Relaxed structures: Ba0.5Pb0.5Zr0.5Sn0.5O3/SrHfO3 on Ba0.5Pb0.5Zr0.5Sn0.5O3(001)

Each layer is strained to the substrate's lattice, and an alloy is one ordered cell. In a superlattice, the layers' middles were held while the interfaces relaxed.

Bulk SrHfO3, strained in its (001) plane, started from a⁻a⁻c⁺ tilts (SrHfO3), relaxed in r2SCAN:
{"group": "Pnma", "cell": {"a": 5.848, "b": 8.109, "c": 5.848}, "sites": [["Hf", "4a", 0, 0, 0], ["O", "4c", 0.0144, 0.25, 0.0724], ["O", "8d", 0.2242, 0.0377, 0.7244], ["Sr", "4c", 0.0235, 0.75, 0.4943]]}

Bulk SrHfO3, strained in its (001) plane, started from a⁻a⁻c⁻ tilts (SrHfO3), relaxed in r2SCAN:
{"group": "Imma", "cell": {"a": 5.848, "b": 8.102, "c": 5.848}, "sites": [["Hf", "4a", 0, 0, 0], ["O", "4e", 0, 0.25, 0.0765], ["O", "8g", 0.25, 0.0407, 0.75], ["Sr", "4e", 0, 0.25, 0.5083]]}

A superlattice of the two layers (5 Ba, 13 Hf, 72 O, 6 Pb, 5 Sn, 13 Sr and 6 Zr atoms), relaxed in r2SCAN:
120
Lattice="5.848 0 0 0 5.848 0 0.0036 -0.0187 49.2344" pbc="T T T"
O 4.197 1.269 0.125
O 4.602 4.163 0.183
Ba 2.904 0.017 2.105
O 2.893 2.962 2.076
Pb 5.572 3.152 2.145
O 0.143 5.682 2.1
O 4.429 1.48 4.072
O 4.404 4.388 4.063
Sn 0.002 0.003 4.163
O 1.515 1.382 4.216
Zr 2.84 2.908 4.162
O 1.459 4.395 4.326
O 5.72 0.185 6.228
Pb 5.618 2.729 6.243
O 3.174 2.838 6.26
Ba 2.896 5.81 6.254
O 1.412 4.31 8.183
O 1.544 1.392 8.315
Sn 2.925 2.917 8.32
O 4.306 4.442 8.324
Zr 0.001 5.841 8.32
O 4.438 1.524 8.456
Ba 2.96 0.026 10.394
O 2.704 3.018 10.385
Pb 0.182 3.099 10.405
O 0.107 5.62 10.417
O 4.499 1.544 12.342
O 1.564 1.335 12.481
Zr 2.926 2.914 12.48
O 4.288 4.493 12.478
Sn 0.002 5.838 12.48
O 1.353 4.283 12.617
O 5.745 0.208 14.543
Pb 5.67 2.729 14.555
O 3.148 2.809 14.574
Ba 2.891 5.801 14.565
O 1.403 4.302 16.483
O 1.541 1.389 16.617
Sn 2.92 2.915 16.643
Zr 0.005 5.838 16.644
O 4.299 4.445 16.674
O 4.443 1.529 16.786
Ba 2.957 0.04 18.725
O 2.652 2.995 18.706
Pb 0.17 3.085 18.687
O 0.158 5.628 18.744
O 4.529 1.574 20.545
Zr 2.972 2.932 20.814
O 4.229 4.561 20.767
Sn 5.845 5.835 20.81
O 1.58 1.317 20.967
O 1.355 4.287 21.004
Sr 2.942 0.013 22.816
O 5.537 0.19 22.845
Pb 0.023 2.699 22.814
O 3.234 2.768 22.859
O 1.698 4.594 24.637
O 1.28 1.643 24.693
Hf 2.932 2.886 24.907
Hf 0.03 5.781 24.899
O 4.232 1.28 25.197
O 4.555 4.217 25.154
O 0.41 0.051 26.92
Sr 5.828 2.733 26.911
O 2.529 3.006 26.93
Sr 2.961 5.681 26.915
O 4.238 1.279 28.654
O 4.557 4.199 28.658
Hf 2.936 2.901 28.958
Hf 0.005 5.819 28.958
O 1.315 1.594 29.245
O 1.627 4.521 29.263
Sr 2.896 0.118 30.985
O 3.35 2.816 30.987
Sr 0.04 3.038 30.98
O 5.433 5.746 30.985
O 1.316 1.594 32.711
O 1.616 4.518 32.711
Hf 2.928 2.905 33.016
Hf 0.004 5.829 33.016
O 4.24 1.292 33.322
O 4.54 4.216 33.322
O 0.427 0.065 35.043
Sr 5.818 2.768 35.043
O 2.504 2.989 35.043
Sr 2.961 5.692 35.043
O 4.24 1.292 36.765
O 4.54 4.216 36.765
Hf 2.928 2.905 37.071
Hf 0.004 5.829 37.071
O 1.316 1.594 37.376
O 1.616 4.518 37.376
Sr 2.894 0.119 39.098
O 3.351 2.821 39.098
Sr 0.037 3.043 39.098
O 5.428 5.745 39.098
O 1.316 1.596 40.813
O 1.615 4.521 40.82
Hf 0.003 -0.016 41.12
Hf 2.928 2.906 41.121
O 4.239 1.294 41.426
O 4.539 4.219 41.429
O 0.427 0.081 43.145
O 2.502 2.985 43.144
Sr 2.962 5.694 43.149
Sr 5.818 2.771 43.15
O 4.228 1.288 44.89
O 4.545 4.216 44.867
Hf 0.011 -0.013 45.166
Hf 2.92 2.914 45.168
O 1.3 1.613 45.482
O 1.628 4.539 45.452
Sr 2.914 0.128 47.196
O 3.317 2.858 47.192
Sr 0.015 3.066 47.226
O 5.469 5.714 47.197
O 1.349 1.58 48.974
O 1.658 4.535 48.975
Zr 5.836 0.033 49.225
Hf 2.917 2.93 49.209
